Relaxed structures from a DFT study of interstitial H in amorphous In-Zn oxide (In:Zn = 1:5)

They can include metastable forms and reference structures, such as a clean host or a free molecule. Learned potentials proposed many of the starting structures, and made any amorphous part.

A periodic cell (HIn12O78Zn60, charge +1), relaxed in r2SCAN:
151
Lattice="12.1805 0 0 0 12.1805 0 0 0 12.1805" pbc="T T T"
O 4.821 10.535 0.242
O 9.458 1.438 0.346
Zn 1.124 11.986 0.304
O 0.845 1.783 0.789
Zn 4.984 2.723 0.787
Zn 6.607 10.884 0.756
Zn 9.004 9.104 0.876
Zn 7.685 1.139 1.042
O 8.713 7.162 1.077
In 1.208 4.159 1.193
O 1.087 6.283 1.227
O 4.237 0.966 1.275
O 11.149 3.916 1.335
Zn 2.988 6.662 1.305
Zn 10.699 6.967 1.251
O 11.059 8.991 1.393
In 11.018 1.788 1.515
Zn 7.713 4.463 1.534
O 6.753 2.707 1.633
O 3.333 3.588 1.604
O 4.095 8.221 1.595
O 6.095 5.665 1.714
Zn 0.933 9.034 1.679
Zn 3.644 10.159 1.725
O 1.778 10.83 1.704
O 7.257 9.322 1.793
Zn 2.634 1.765 2.053
Zn 7.005 7.355 2.154
O 6.771 12.085 2.455
O 9.501 11.485 2.59
Zn 4.648 4.711 2.756
Zn 10.801 10.101 3.032
Zn 4.961 0.245 3.061
O 10.866 6.407 3.091
Zn 10.528 4.469 3.172
O 1 4.27 3.302
O 3.326 5.984 3.287
Zn 0.68 6.312 3.29
O 1.603 8.185 3.34
O 8.569 4.146 3.352
Zn 7.054 2.546 3.527
In 7.78 10.51 3.473
O 10.932 1.841 3.56
Zn 3.674 7.897 3.552
O 3.918 10.791 3.56
Zn 1.89 11.241 3.644
O 1.933 1.099 3.699
Zn 9.565 0.546 4.052
O 7.429 6.96 4.071
Zn 9.405 7.199 4.079
O 9.359 9.144 4.094
O 5.764 3.913 4.164
O 0.126 10.411 4.206
In 0.548 2.635 4.472
Zn 7.265 5.12 4.593
O 4.895 0.873 4.938
O 8.013 1.601 4.912
Zn 2.544 5.136 4.914
O 11.086 4.022 5.173
O 4.552 8.298 5.192
In 0.865 8.555 5.276
O 6.807 10.098 5.299
Zn 4.755 10.335 5.266
O 0.939 6.334 5.362
Zn 6.505 8.044 5.409
O 2.649 3.18 5.611
O 9.967 11.702 5.645
In 2.911 0.982 5.703
In 9.368 3.024 5.663
Zn 4.667 3.565 5.697
O 2.067 11.199 5.819
Zn 9.544 9.734 5.888
O 9.97 6.759 5.976
In 12.115 11.603 5.967
O 0.476 1.425 6.147
Zn 6.385 1.001 6.166
H 10.471 7.6 6.229
O 4.031 5.374 6.306
O 8.054 4.498 6.391
O 11.344 8.901 6.444
In 11.706 5.447 6.6
Zn 3.736 7.289 6.681
O 2.097 8.372 6.985
O 5.608 2.599 7.133
O 7.116 7.533 7.148
Zn 2.836 10.196 7.343
Zn 6.845 10.351 7.348
O 4.727 10.535 7.269
O 9.958 2.182 7.511
In 9.332 0.087 7.615
Zn 2.377 3.296 7.617
O 7.231 0.131 7.682
In 8.607 6.186 7.657
O 2.921 1.265 7.796
Zn 11.933 2.224 7.781
O 0.605 4.046 7.839
O 8.981 10.02 7.779
Zn 7.151 3.488 7.858
O 11.403 11.541 7.941
Zn 4.801 5.056 8.14
Zn 10.928 9.684 8.188
O 10.589 5.726 8.388
O 4.387 6.936 8.526
Zn 4.58 1.83 8.679
Zn 1.062 8.386 8.696
O 6.727 5.21 8.879
O 1.695 10.365 8.913
O 3.718 3.679 8.992
Zn 2.037 0.172 9.14
In 6.29 7.54 9.114
O 6.614 9.643 9.237
Zn 4.872 10.557 9.318
O 0.519 1.407 9.402
O 7.65 2.539 9.502
Zn 9.602 2.422 9.643
Zn 0.238 4.823 9.624
O 9.518 0.431 9.716
O 1.302 6.645 9.662
O 8.575 7.377 9.656
O 11.511 8.707 9.668
Zn 8.495 9.454 9.699
Zn 7.085 0.619 9.805
Zn 10.545 7.044 9.838
Zn 11.502 12.101 9.794
O 5.079 0.341 9.855
Zn 3.194 7.193 10.007
O 3.892 9.054 10.296
O 11.02 3.454 10.406
Zn 6.962 4.008 10.561
Zn 3.335 4.273 10.808
Zn 2.256 9.988 10.8
Zn 0.478 2.398 11.012
O 2.455 11.96 11.056
O 1.446 4.072 11.229
O 6.223 7.306 11.265
O 9.375 9.89 11.346
O 5.228 3.864 11.435
Zn 8.135 6.692 11.478
Zn 0.786 6.918 11.548
Zn 11.434 9.591 11.526
O 3.504 6.133 11.636
O 11.027 6.332 11.589
O 11.605 11.563 11.624
Zn 9.416 11.88 11.591
Zn 4.283 0.091 11.664
O 7.355 12.122 11.667
O 8.282 4.728 11.839
Zn 10.238 4.477 11.854
Zn 4.939 8.637 11.939
O 1.125 8.839 11.894
Zn 5.369 5.746 12.102

A periodic cell (HIn12O78Zn60, charge +1), relaxed in HSE06:
151
Lattice="12.1805 0 0 0 12.1805 0 0 0 12.1805" pbc="T T T"
O 4.819 10.531 0.253
Zn 1.115 11.98 0.304
O 9.47 1.41 0.376
O 0.837 1.781 0.786
Zn 4.985 2.728 0.807
Zn 6.599 10.888 0.77
Zn 9.01 9.105 0.876
Zn 7.692 1.124 1.06
O 8.718 7.165 1.062
In 1.2 4.167 1.188
O 1.084 6.278 1.222
O 4.232 0.972 1.276
O 11.149 3.921 1.316
Zn 2.979 6.66 1.305
Zn 10.699 6.972 1.251
O 11.057 8.994 1.405
In 11.026 1.813 1.509
Zn 7.699 4.459 1.524
O 6.758 2.696 1.641
O 3.324 3.601 1.603
O 4.07 8.224 1.601
O 6.089 5.671 1.711
Zn 0.923 9.04 1.68
Zn 3.637 10.163 1.735
O 1.768 10.831 1.715
O 7.267 9.321 1.795
Zn 2.629 1.776 2.046
Zn 7.03 7.347 2.157
O 6.77 12.068 2.468
O 9.486 11.473 2.623
Zn 4.647 4.729 2.769
Zn 4.963 0.244 3.067
O 10.866 6.397 3.087
Zn 10.796 10.1 3.052
Zn 10.534 4.46 3.172
O 8.57 4.157 3.338
O 0.963 4.251 3.283
O 3.301 5.975 3.298
Zn 0.68 6.301 3.289
O 1.583 8.184 3.353
O 10.945 1.843 3.541
Zn 7.073 2.584 3.537
In 7.781 10.495 3.471
Zn 3.65 7.888 3.557
O 3.917 10.795 3.57
O 1.939 1.11 3.701
Zn 1.888 11.249 3.653
Zn 9.579 0.556 4.056
O 7.44 6.958 4.071
Zn 9.418 7.199 4.086
O 9.356 9.139 4.102
O 5.77 3.935 4.172
O 0.124 10.409 4.236
In 0.547 2.627 4.461
Zn 7.289 5.12 4.598
O 4.897 0.907 4.934
O 8.036 1.626 4.916
Zn 2.538 5.142 4.943
O 11.077 4.006 5.185
O 4.561 8.278 5.184
In 0.843 8.539 5.277
O 6.812 10.09 5.289
Zn 4.764 10.306 5.261
O 0.923 6.321 5.369
Zn 6.518 8.04 5.41
O 2.654 3.181 5.604
In 2.924 0.996 5.693
In 9.375 3.022 5.699
Zn 4.672 3.569 5.699
O 9.982 11.714 5.653
O 2.064 11.239 5.817
Zn 9.571 9.747 5.885
O 9.973 6.747 5.977
In 12.124 11.629 5.967
O 0.462 1.443 6.136
Zn 6.394 1.019 6.16
H 10.472 7.584 6.23
O 4.017 5.369 6.326
O 8.07 4.495 6.406
O 11.337 8.863 6.445
In 11.697 5.432 6.595
Zn 3.745 7.294 6.687
O 2.091 8.377 6.961
O 5.611 2.606 7.138
O 7.121 7.508 7.149
Zn 2.822 10.203 7.317
Zn 6.845 10.363 7.343
O 4.72 10.526 7.26
O 9.961 2.167 7.52
In 9.337 0.077 7.618
Zn 2.383 3.3 7.61
O 7.245 0.133 7.668
In 8.614 6.187 7.651
O 2.919 1.268 7.782
Zn 11.939 2.228 7.782
O 0.607 4.052 7.834
O 8.988 10.027 7.778
Zn 7.145 3.496 7.87
O 11.412 11.539 7.929
Zn 4.791 5.061 8.156
Zn 10.933 9.687 8.17
O 10.585 5.729 8.371
O 4.399 6.946 8.53
Zn 4.571 1.828 8.673
Zn 1.066 8.387 8.684
O 6.721 5.206 8.884
O 1.707 10.366 8.902
O 3.711 3.679 9
Zn 2.036 0.175 9.138
In 6.301 7.529 9.108
O 6.612 9.625 9.219
Zn 4.876 10.543 9.305
O 0.52 1.408 9.404
O 7.649 2.536 9.507
Zn 9.6 2.413 9.633
Zn 0.258 4.822 9.621
O 8.575 7.368 9.646
O 11.511 8.709 9.65
O 9.524 0.423 9.71
O 1.311 6.655 9.662
Zn 8.492 9.444 9.691
Zn 7.077 0.622 9.818
Zn 10.548 7.047 9.822
Zn 11.501 12.107 9.785
O 5.075 0.336 9.852
Zn 3.207 7.194 10.012
O 3.885 9.057 10.303
O 11.018 3.453 10.397
Zn 6.96 4.002 10.563
Zn 3.338 4.268 10.823
Zn 2.251 9.993 10.792
Zn 0.471 2.404 11.011
O 2.448 11.959 11.057
O 1.444 4.071 11.236
O 6.217 7.307 11.254
O 9.37 9.882 11.341
O 5.23 3.862 11.445
Zn 8.127 6.688 11.471
Zn 0.78 6.931 11.544
Zn 11.428 9.59 11.516
O 3.505 6.133 11.64
O 11.027 6.341 11.578
O 11.607 11.555 11.609
Zn 9.418 11.875 11.585
Zn 4.273 0.078 11.666
O 7.359 12.119 11.676
Zn 10.242 4.489 11.836
O 8.281 4.728 11.834
Zn 4.924 8.634 11.943
O 1.119 8.846 11.892
Zn 5.368 5.747 12.098

A periodic cell (HIn12O78Zn60, charge -1), relaxed in r2SCAN:
151
Lattice="12.1805 0 0 0 12.1805 0 0 0 12.1805" pbc="T T T"
Zn 1.184 11.994 0.245
O 4.926 10.52 0.323
O 9.366 1.439 0.373
O 0.897 1.798 0.745
Zn 4.952 2.684 0.732
Zn 6.701 10.866 0.9
Zn 8.986 9.115 1.013
Zn 7.608 1.159 1.099
O 8.702 7.16 1.083
O 11.143 3.874 1.239
In 1.183 4.14 1.173
O 1.073 6.266 1.212
O 4.257 0.929 1.282
Zn 2.978 6.637 1.319
Zn 10.677 6.929 1.251
In 11.052 1.714 1.369
O 11.051 8.944 1.448
Zn 7.71 4.443 1.497
O 6.681 2.732 1.637
O 3.306 3.569 1.567
O 4.113 8.188 1.571
O 1.801 10.824 1.645
O 6.101 5.652 1.749
Zn 0.916 9.055 1.667
Zn 3.637 10.117 1.689
Zn 2.65 1.74 2.03
O 7.282 9.317 1.999
Zn 7.017 7.34 2.191
O 9.538 11.403 2.626
O 6.831 12.085 2.572
Zn 4.619 4.656 2.723
Zn 4.975 0.157 3.067
Zn 10.495 4.337 3.116
O 10.834 6.304 3.083
Zn 10.791 10.005 3.149
O 8.53 4.104 3.279
O 0.956 4.24 3.286
O 3.336 5.953 3.303
Zn 0.65 6.288 3.268
O 1.649 8.14 3.268
O 10.962 1.88 3.41
Zn 7.05 2.513 3.518
Zn 3.741 7.877 3.515
O 3.892 10.723 3.525
Zn 1.918 11.242 3.594
O 1.962 1.078 3.677
In 7.916 10.506 3.676
Zn 9.654 0.582 4.009
O 5.691 3.834 4.137
O 7.45 6.918 4.082
O 0.214 10.372 4.112
Zn 9.444 7.113 4.178
O 9.468 9.075 4.328
In 0.534 2.591 4.451
Zn 7.206 5.067 4.503
O 7.993 1.553 4.883
Zn 2.526 5.143 4.939
O 4.852 0.595 5.023
O 4.614 8.314 5.132
O 10.996 3.947 5.16
In 1.03 8.58 5.212
O 0.915 6.341 5.32
O 6.762 10.103 5.34
Zn 4.75 10.416 5.294
Zn 6.573 8.083 5.372
O 2.644 3.157 5.587
O 10.035 11.783 5.585
In 2.851 0.915 5.726
Zn 4.648 3.572 5.722
In 9.291 2.955 5.755
O 2.089 11.08 5.844
In 12.078 11.448 5.96
O 0.525 1.311 6.075
O 9.9 6.818 6.109
Zn 6.384 0.922 6.17
O 7.841 4.37 6.264
O 4.004 5.358 6.35
Zn 9.858 8.93 6.287
In 11.567 5.482 6.48
O 11.796 9.244 6.586
Zn 4.001 7.305 6.66
O 2.256 8.233 6.929
O 5.538 2.509 7.101
O 7.059 7.458 7.122
O 4.732 10.405 7.322
Zn 2.847 10.089 7.407
Zn 6.966 10.254 7.367
O 9.969 2.061 7.508
Zn 2.325 3.277 7.588
In 8.496 6.047 7.579
In 9.367 12.055 7.56
O 7.259 0.081 7.673
Zn 11.95 2.086 7.717
O 0.52 3.961 7.729
O 8.965 9.908 7.689
O 2.874 1.258 7.804
Zn 7.033 3.464 7.84
O 11.434 11.642 8.01
Zn 4.732 5.087 8.215
Zn 1.127 7.405 8.185
H 9.571 4.83 8.32
O 11.664 6.392 8.367
Zn 12.007 9.817 8.456
O 4.458 7.002 8.559
Zn 4.536 1.816 8.682
O 6.615 5.167 8.882
O 1.655 10.397 8.902
O 3.647 3.671 8.988
In 6.389 7.581 9.141
Zn 2.02 0.179 9.171
O 6.748 9.649 9.302
Zn 4.996 10.552 9.307
O 0.504 1.395 9.43
Zn 9.568 2.441 9.487
O 7.612 2.541 9.458
Zn 0.294 4.834 9.519
O 8.598 7.302 9.633
Zn 8.838 9.43 9.63
O 9.393 0.407 9.713
O 5.099 0.341 9.821
Zn 7.114 0.601 9.76
O 1.594 6.583 9.834
Zn 10.568 7.152 9.769
O 10.994 9.032 9.822
Zn 11.359 0.021 9.882
Zn 3.362 7.291 10.121
O 10.988 3.475 10.309
O 3.95 9.143 10.355
Zn 6.961 4.007 10.535
Zn 3.318 4.327 10.804
Zn 2.217 9.931 10.755
Zn 0.463 2.461 10.963
O 2.532 11.912 11.04
O 1.422 4.104 11.202
O 6.259 7.294 11.289
O 5.22 3.847 11.412
O 11.001 6.364 11.541
Zn 8.192 6.706 11.467
Zn 0.749 6.953 11.543
O 9.172 9.987 11.524
Zn 9.219 11.916 11.606
Zn 4.39 0.022 11.653
O 7.17 0.027 11.73
O 3.582 6.114 11.7
Zn 11.301 9.699 11.655
O 11.573 11.681 11.722
Zn 10.239 4.489 11.772
O 8.275 4.725 11.817
O 1.034 8.877 11.866
Zn 5.049 8.663 11.965
Zn 5.428 5.718 12.123

A periodic cell (HIn12O78Zn60, charge -1), relaxed in HSE06:
151
Lattice="12.1805 0 0 0 12.1805 0 0 0 12.1805" pbc="T T T"
O 4.918 10.516 0.328
Zn 1.169 11.988 0.25
O 9.387 1.411 0.408
O 0.876 1.796 0.746
Zn 4.954 2.693 0.753
Zn 6.686 10.87 0.904
Zn 8.993 9.117 1.007
Zn 7.617 1.144 1.109
O 8.712 7.162 1.07
O 11.139 3.888 1.23
In 1.177 4.146 1.169
O 1.072 6.26 1.21
O 4.249 0.936 1.28
Zn 2.97 6.641 1.312
Zn 10.684 6.939 1.253
In 11.051 1.758 1.389
Zn 7.695 4.438 1.49
O 11.05 8.951 1.458
O 6.689 2.718 1.643
O 3.298 3.579 1.571
O 4.092 8.192 1.579
O 6.093 5.656 1.745
Zn 0.909 9.064 1.671
Zn 3.642 10.125 1.709
O 1.801 10.826 1.656
Zn 2.643 1.749 2.025
O 7.288 9.311 1.989
Zn 7.046 7.327 2.191
O 6.823 12.067 2.578
Zn 4.615 4.672 2.737
O 9.514 11.385 2.653
Zn 4.975 0.171 3.079
Zn 10.508 4.35 3.124
O 10.843 6.311 3.086
Zn 10.782 10.007 3.169
O 8.537 4.117 3.265
O 0.913 4.215 3.266
O 3.306 5.941 3.312
Zn 0.662 6.273 3.27
O 1.636 8.139 3.283
O 10.964 1.875 3.417
Zn 7.062 2.546 3.527
Zn 3.718 7.859 3.519
O 3.898 10.734 3.545
Zn 1.916 11.249 3.604
O 1.961 1.087 3.678
In 7.9 10.483 3.663
Zn 9.649 0.576 4.012
O 5.698 3.857 4.143
O 7.465 6.916 4.081
O 0.214 10.366 4.125
Zn 9.459 7.118 4.19
O 9.459 9.075 4.34
In 0.531 2.58 4.445
Zn 7.229 5.067 4.508
O 8.011 1.574 4.882
O 4.846 0.679 5.008
Zn 2.53 5.147 4.975
O 4.624 8.284 5.124
O 10.993 3.94 5.173
In 1.006 8.566 5.212
O 0.905 6.329 5.33
O 6.764 10.092 5.33
Zn 4.752 10.368 5.292
Zn 6.583 8.069 5.374
O 2.648 3.16 5.584
O 10.055 11.802 5.596
In 2.854 0.926 5.72
Zn 4.654 3.557 5.72
In 9.301 2.952 5.768
O 2.082 11.111 5.837
In 12.084 11.457 5.957
O 0.527 1.319 6.066
O 9.909 6.812 6.118
Zn 6.384 0.936 6.167
O 7.865 4.367 6.269
Zn 9.867 8.938 6.29
O 4.009 5.351 6.36
In 11.562 5.47 6.48
O 11.804 9.245 6.585
Zn 4.002 7.301 6.666
O 2.249 8.228 6.907
O 5.55 2.52 7.115
O 7.068 7.443 7.124
O 4.711 10.405 7.307
Zn 2.823 10.093 7.385
Zn 6.981 10.262 7.359
O 9.969 2.062 7.51
Zn 2.33 3.273 7.588
In 8.503 6.047 7.573
In 9.374 12.059 7.558
O 7.272 0.082 7.657
Zn 11.951 2.085 7.71
O 0.526 3.959 7.725
O 8.976 9.921 7.69
O 2.878 1.258 7.796
Zn 7.045 3.472 7.847
O 11.438 11.657 7.997
Zn 4.734 5.085 8.221
Zn 1.134 7.379 8.167
H 9.573 4.839 8.318
O 11.668 6.377 8.355
Zn 11.998 9.838 8.45
O 4.473 7.003 8.559
Zn 4.534 1.813 8.678
O 6.617 5.164 8.884
O 1.653 10.405 8.892
O 3.645 3.672 8.995
In 6.398 7.571 9.135
Zn 2.011 0.185 9.169
O 6.743 9.632 9.275
Zn 4.997 10.539 9.289
O 0.503 1.404 9.432
Zn 9.563 2.436 9.483
O 7.61 2.537 9.466
Zn 0.289 4.826 9.511
O 8.599 7.299 9.627
Zn 8.84 9.419 9.625
O 9.396 0.405 9.708
O 5.099 0.332 9.823
Zn 7.114 0.599 9.77
O 1.596 6.585 9.825
Zn 10.572 7.148 9.757
O 11.005 9.02 9.809
Zn 11.359 0.032 9.872
Zn 3.367 7.289 10.112
O 10.982 3.477 10.306
O 3.94 9.143 10.353
Zn 6.955 4.001 10.535
Zn 2.21 9.936 10.743
Zn 3.316 4.324 10.815
Zn 0.451 2.466 10.968
O 2.516 11.913 11.042
O 1.42 4.101 11.213
O 6.252 7.298 11.278
O 5.22 3.849 11.424
O 11.006 6.369 11.534
Zn 8.182 6.704 11.462
Zn 0.752 6.957 11.537
O 9.181 9.977 11.515
Zn 11.303 9.688 11.643
Zn 9.237 11.91 11.604
Zn 4.369 0.009 11.654
O 7.193 0.018 11.736
O 3.58 6.12 11.698
O 11.578 11.66 11.697
Zn 10.238 4.503 11.761
O 8.271 4.727 11.814
O 1.038 8.876 11.869
Zn 5.024 8.658 11.965
Zn 5.424 5.723 12.118

A periodic cell (In12O78Zn60), relaxed in r2SCAN:
150
Lattice="12.1805 0 0 0 12.1805 0 0 0 12.1805" pbc="T T T"
Zn 1.156 12.015 0.241
O 4.897 10.543 0.318
O 9.365 1.455 0.358
O 0.877 1.82 0.742
Zn 4.941 2.73 0.731
Zn 6.672 10.88 0.904
Zn 8.96 9.122 1.013
Zn 7.593 1.187 1.071
O 8.67 7.165 1.064
O 11.126 3.9 1.238
In 1.175 4.157 1.169
O 1.045 6.281 1.212
O 4.253 0.968 1.28
Zn 2.953 6.643 1.315
Zn 10.641 6.945 1.278
In 11.034 1.746 1.381
Zn 7.698 4.475 1.501
O 11.029 8.953 1.452
O 6.678 2.762 1.627
O 3.304 3.601 1.578
O 4.071 8.21 1.563
O 1.764 10.841 1.639
O 6.085 5.676 1.748
Zn 0.896 9.065 1.657
Zn 3.606 10.147 1.685
Zn 2.644 1.767 2.031
O 7.261 9.328 2.007
Zn 7.01 7.35 2.203
O 9.524 11.404 2.623
O 6.817 12.119 2.565
Zn 4.625 4.687 2.752
Zn 4.961 0.18 3.065
Zn 10.499 4.362 3.115
O 10.805 6.334 3.12
Zn 10.781 10.009 3.149
O 8.529 4.124 3.295
O 0.921 4.264 3.276
O 3.319 5.972 3.303
Zn 0.634 6.31 3.272
O 1.614 8.157 3.267
O 10.945 1.896 3.425
Zn 7.047 2.518 3.501
Zn 3.695 7.904 3.504
O 3.858 10.763 3.513
Zn 1.887 11.271 3.58
O 1.95 1.101 3.677
In 7.891 10.534 3.668
Zn 9.651 0.578 4
O 7.421 6.93 4.121
O 0.194 10.396 4.13
O 5.723 3.862 4.162
Zn 9.414 7.137 4.209
O 9.451 9.089 4.342
In 0.539 2.611 4.447
Zn 7.243 5.065 4.54
O 7.979 1.574 4.888
O 4.829 0.605 5.034
Zn 2.529 5.179 4.955
O 4.514 8.368 5.139
O 11.003 3.961 5.151
In 1.048 8.62 5.22
O 0.901 6.367 5.329
Zn 6.47 8.146 5.3
O 6.714 10.149 5.311
Zn 4.698 10.471 5.299
O 2.64 3.183 5.581
O 10.022 11.803 5.593
In 2.827 0.926 5.733
In 9.322 2.931 5.725
Zn 4.636 3.578 5.715
O 2.079 11.078 5.861
In 12.071 11.471 5.968
O 0.517 1.331 6.077
Zn 6.369 0.923 6.169
O 9.813 6.807 6.184
O 4.034 5.385 6.332
Zn 9.854 9.006 6.275
O 7.995 4.442 6.373
In 11.553 5.493 6.453
O 11.785 9.218 6.605
Zn 3.978 7.326 6.687
O 2.214 8.226 6.972
O 5.56 2.538 7.094
O 6.854 7.663 7.132
O 4.721 10.407 7.344
Zn 2.835 10.08 7.431
Zn 6.932 10.242 7.353
O 9.954 2.11 7.533
In 8.289 6.246 7.538
Zn 2.328 3.306 7.586
In 9.341 12.076 7.56
O 7.239 0.09 7.675
Zn 11.943 2.109 7.72
O 0.522 3.979 7.717
O 8.932 9.923 7.683
O 2.873 1.288 7.808
Zn 7.083 3.426 7.836
O 11.41 11.653 8.002
Zn 4.781 5.089 8.186
Zn 0.989 7.402 8.158
O 11.52 6.304 8.383
Zn 12.01 9.841 8.46
O 4.422 6.966 8.592
Zn 4.541 1.848 8.675
O 6.707 5.181 8.802
O 1.642 10.432 8.914
O 3.668 3.702 8.972
Zn 2.018 0.212 9.178
In 6.264 7.725 9.192
Zn 4.981 10.623 9.318
O 0.483 1.411 9.434
O 6.757 9.74 9.356
O 7.616 2.537 9.483
Zn 0.278 4.829 9.515
O 8.565 7.226 9.523
Zn 9.567 2.386 9.554
Zn 8.834 9.487 9.618
O 9.378 0.381 9.717
O 5.086 0.387 9.839
Zn 7.106 0.585 9.772
O 1.495 6.612 9.81
Zn 10.537 7.182 9.803
O 10.964 9.048 9.801
Zn 11.358 0.016 9.876
Zn 3.269 7.303 10.102
O 10.955 3.508 10.292
O 3.953 9.138 10.329
Zn 6.952 4.01 10.531
Zn 3.308 4.348 10.784
Zn 2.22 9.949 10.756
Zn 0.445 2.478 10.966
O 2.517 11.929 11.046
O 1.412 4.119 11.194
O 6.253 7.325 11.295
O 5.214 3.891 11.399
Zn 8.166 6.704 11.437
O 9.169 9.972 11.518
O 10.955 6.392 11.56
Zn 0.707 6.967 11.553
Zn 9.229 11.906 11.63
O 7.181 0.019 11.733
Zn 4.365 0.059 11.667
O 3.548 6.141 11.683
Zn 11.29 9.699 11.652
O 11.549 11.68 11.714
Zn 10.222 4.508 11.779
O 8.258 4.739 11.809
O 1.019 8.891 11.853
Zn 5.003 8.677 11.981
Zn 5.395 5.753 12.127

A periodic cell (HIn12O78Zn60, charge +1), relaxed in r2SCAN:
151
Lattice="12.1805 0 0 0 12.1805 0 0 0 12.1805" pbc="T T T"
O 4.876 10.53 0.282
Zn 1.166 12.006 0.264
O 9.44 1.407 0.363
O 0.883 1.806 0.753
Zn 4.983 2.736 0.762
Zn 9.001 9.12 0.908
Zn 6.629 10.875 0.918
Zn 7.666 1.15 1.074
O 8.72 7.182 1.085
In 1.221 4.196 1.197
O 1.085 6.328 1.233
O 4.265 0.971 1.27
O 11.161 3.967 1.296
Zn 2.997 6.665 1.294
Zn 10.704 6.961 1.257
O 11.098 8.998 1.331
In 11.049 1.851 1.423
Zn 7.711 4.493 1.529
O 6.745 2.735 1.623
O 3.339 3.605 1.594
O 4.091 8.232 1.592
Zn 1.032 8.957 1.631
O 6.099 5.709 1.728
Zn 3.657 10.175 1.734
O 1.774 10.818 1.668
Zn 2.658 1.778 2.044
O 7.353 9.352 1.975
Zn 7.047 7.37 2.204
Zn 11.059 10.421 2.622
O 9.508 11.477 2.6
O 6.815 12.109 2.566
Zn 4.652 4.722 2.755
Zn 4.975 0.276 3.095
O 10.878 6.41 3.1
Zn 10.535 4.441 3.164
O 8.564 4.19 3.325
O 0.977 4.286 3.298
O 3.31 5.975 3.286
Zn 0.692 6.326 3.304
O 1.643 8.199 3.347
O 10.935 1.928 3.467
Zn 7.061 2.582 3.516
Zn 3.704 7.877 3.54
O 3.92 10.819 3.562
Zn 1.887 11.258 3.611
O 1.925 1.108 3.664
In 7.881 10.571 3.653
Zn 9.615 0.637 4.025
O 7.501 6.984 4.109
O 0.087 10.446 4.058
O 5.764 3.938 4.163
Zn 9.477 7.093 4.199
In 0.541 2.644 4.469
O 9.413 9.136 4.464
H 10.232 9.656 4.541
Zn 7.273 5.127 4.6
O 4.837 0.963 4.942
O 7.999 1.638 4.898
Zn 2.533 5.138 4.934
O 11.057 4.042 5.179
O 4.572 8.268 5.183
In 0.942 8.587 5.277
O 6.752 10.092 5.326
Zn 4.717 10.307 5.267
O 0.925 6.367 5.364
Zn 6.511 8.036 5.427
O 2.613 3.178 5.601
O 9.941 11.787 5.581
In 2.829 0.949 5.704
In 9.366 3.013 5.707
Zn 4.638 3.495 5.657
O 2.017 11.126 5.77
In 12.019 11.505 5.921
Zn 6.359 1.002 6.146
O 0.48 1.357 6.084
O 9.916 6.834 6.116
O 4.042 5.342 6.3
O 8.019 4.465 6.397
Zn 9.627 8.751 6.49
O 11.614 9.303 6.502
In 11.635 5.527 6.584
Zn 3.766 7.252 6.677
O 2.164 8.338 6.994
O 5.576 2.586 7.139
O 7.225 7.608 7.156
Zn 2.8 10.203 7.347
Zn 6.842 10.348 7.325
O 4.687 10.545 7.261
In 9.317 0.033 7.542
O 9.949 2.179 7.54
O 7.228 0.107 7.632
Zn 2.352 3.31 7.61
Zn 11.946 2.154 7.728
In 8.592 6.097 7.704
O 2.891 1.248 7.791
O 0.564 4.032 7.773
Zn 7.121 3.446 7.859
O 9.136 9.972 7.897
O 11.408 11.783 7.967
Zn 4.808 5.028 8.131
Zn 11.182 9.941 8.332
O 10.611 5.681 8.463
O 4.437 6.919 8.523
Zn 1.071 8.319 8.65
Zn 4.553 1.805 8.674
O 6.753 5.213 8.858
O 1.616 10.355 8.891
O 3.699 3.671 8.988
Zn 1.99 0.16 9.134
In 6.321 7.566 9.109
O 6.639 9.67 9.206
Zn 4.89 10.578 9.291
O 0.538 1.452 9.425
O 7.624 2.541 9.513
Zn 0.145 4.814 9.541
Zn 9.579 2.421 9.597
O 1.329 6.618 9.624
O 9.399 0.408 9.713
O 8.565 7.37 9.672
O 11.537 8.699 9.667
Zn 8.528 9.465 9.714
O 5.121 0.343 9.849
Zn 7.127 0.602 9.838
Zn 10.525 7.08 9.835
Zn 11.407 0.082 9.868
Zn 3.214 7.207 9.979
O 3.908 9.076 10.267
O 10.992 3.429 10.415
Zn 6.96 4.02 10.563
Zn 3.323 4.312 10.787
Zn 2.249 9.977 10.758
Zn 0.518 2.473 10.998
O 2.502 11.937 11.029
O 1.431 4.156 11.232
O 6.225 7.334 11.264
O 5.221 3.904 11.428
O 9.379 9.886 11.378
Zn 8.13 6.714 11.493
Zn 0.798 6.877 11.506
Zn 11.462 9.59 11.507
O 3.511 6.165 11.626
O 11.024 6.363 11.586
O 11.61 11.574 11.644
Zn 9.354 11.86 11.61
Zn 4.337 0.066 11.661
O 7.313 12.099 11.746
Zn 10.231 4.516 11.82
O 8.274 4.75 11.836
Zn 4.935 8.657 11.923
O 1.161 8.807 11.86
Zn 5.374 5.776 12.111
